Relaxed point defects in EuPd2Al (Pnma)

Each is one defect in a periodic cell, named by the atoms that it adds and removes. Nearby atoms may have rearranged, and its site needn't be the most stable one. Unless it was free, the lattice is the bulk crystal's, which may come from another functional.

One Pd vacancy (Al16Eu16Pd31, net moment 112 μB), relaxed in r2SCAN:
63
Lattice="-7.4718 -6.987 5.96 7.4718 6.987 5.96 -29.8872 -13.974 0" pbc="T T T"
Al -17.704 -8.514 0.84
Al -2.752 -1.509 0.843
Eu -26.055 -12.469 2.142
Pd -23.605 -10.063 2.136
Eu -11.149 -5.517 2.154
Pd -8.673 -3.065 2.161
Pd -16.234 -7.371 2.676
Pd -1.245 -0.366 2.718
Pd -21.119 -10.861 3.267
Pd -6.185 -3.873 3.292
Al -23.377 -12.004 3.833
Eu -18.747 -9.002 3.815
Pd -13.748 -6.575 3.808
Al -8.445 -5.014 3.826
Eu -3.814 -1.991 3.823
Al -34.599 -18.993 5.128
Eu -29.961 -15.852 5.103
Pd -24.988 -13.549 5.113
Al -27.144 -12.015 5.135
Al -19.646 -12 5.117
Eu -22.516 -8.989 5.072
Eu -15.007 -9.003 5.134
Pd -17.502 -6.562 5.124
Pd -10.014 -6.576 5.114
Al -12.172 -5.025 5.117
Eu -7.537 -2.005 5.131
Pd -2.529 0.421 5.15
Pd -32.333 -17.837 5.64
Pd -24.848 -10.869 5.681
Pd -17.395 -10.855 5.686
Pd -9.916 -3.882 5.658
Pd -27.427 -14.325 6.291
Pd -19.985 -7.38 6.285
Pd -12.49 -7.367 6.271
Pd -5.026 -0.4 6.265
Eu -22.326 -12.47 6.814
Pd -19.857 -10.077 6.804
Al -17.703 -8.483 6.806
Eu -14.866 -5.482 6.788
Eu -7.415 -5.526 6.796
Pd -12.411 -3.06 6.767
Pd -4.95 -3.096 6.826
Al -2.777 -1.537 6.812
Eu 0.074 1.528 6.81
Pd 2.569 3.925 6.822
Al -21.506 -8.605 8.001
Al -28.92 -15.489 8.079
Eu -26.074 -12.481 8.122
Pd -23.647 -10.054 8.138
Al -13.975 -8.499 8.099
Eu -11.144 -5.493 8.106
Pd -8.637 -3.077 8.093
Al -6.503 -1.545 8.109
Pd -16.229 -7.361 8.643
Pd -1.292 -0.378 8.615
Pd -21.137 -10.835 9.3
Pd -6.206 -4.015 9.299
Pd -28.693 -13.555 9.771
Al -23.377 -12.001 9.799
Eu -18.728 -9.013 9.768
Pd -13.748 -6.562 9.785
Al -8.494 -4.982 9.8
Eu -3.817 -2.034 9.786

One Al vacancy (Al15Eu16Pd32, net moment 112.1 μB), relaxed in r2SCAN:
63
Lattice="-7.4718 -6.987 5.96 7.4718 6.987 5.96 -29.8872 -13.974 0" pbc="T T T"
Al -17.781 -8.678 0.879
Al -2.838 -1.802 0.879
Eu -11.003 -5.24 2.083
Al -6.492 -1.842 2.064
Pd -23.685 -10.103 2.396
Pd -16.25 -7.351 2.448
Pd -8.693 -3.144 2.427
Pd -1.295 -0.373 2.407
Eu -26.108 -12.227 2.506
Pd -21.065 -10.829 3.438
Pd -13.686 -6.602 3.539
Pd -6.154 -3.881 3.624
Pd -28.628 -13.635 3.668
Al -23.211 -12.227 3.836
Eu -18.825 -8.66 3.894
Al -15.972 -5.24 3.903
Al -8.367 -5.24 3.879
Eu -3.881 -1.821 3.894
Al -0.896 1.747 3.869
Eu -30.101 -15.757 5.103
Eu -22.584 -8.781 5.075
Eu -15.158 -8.698 5.103
Al -12.081 -5.24 5.085
Eu -7.64 -1.7 5.075
Pd -24.811 -13.614 5.307
Pd -24.811 -10.84 5.307
Pd -17.408 -10.858 5.384
Pd -2.465 0.377 5.384
Pd -9.878 -6.617 5.472
Pd -9.878 -3.863 5.472
Pd -32.292 -17.845 5.632
Pd -17.349 -6.609 5.632
Pd -27.437 -14.345 6.274
Pd 2.45 3.864 6.274
Pd -19.986 -10.107 6.521
Pd -12.477 -7.367 6.531
Pd -12.477 -3.113 6.531
Pd -5.042 -0.373 6.521
Pd -19.932 -7.353 6.583
Pd -4.988 -3.127 6.583
Eu -14.73 -5.24 6.814
Eu -7.237 -5.24 6.845
Eu 0.307 1.747 6.774
Eu -22.262 -12.227 6.872
Al -17.772 -8.804 6.887
Al -2.829 -1.676 6.887
Eu -26.039 -12.227 7.854
Al -28.907 -15.625 8.024
Al -21.522 -8.704 8.083
Eu -11.01 -5.24 8.084
Al -6.578 -1.776 8.083
Pd -23.721 -10.116 8.408
Pd -16.213 -7.364 8.356
Pd -8.767 -3.12 8.367
Pd -1.221 -0.35 8.387
Pd -13.593 -6.638 9.398
Pd -21.158 -10.865 9.499
Pd -28.569 -13.586 9.584
Pd -6.213 -3.832 9.628
Eu -18.849 -8.839 9.798
Eu -3.906 -1.641 9.798
Al -12.154 -5.24 11.022
Al -26.939 -12.227 11.091
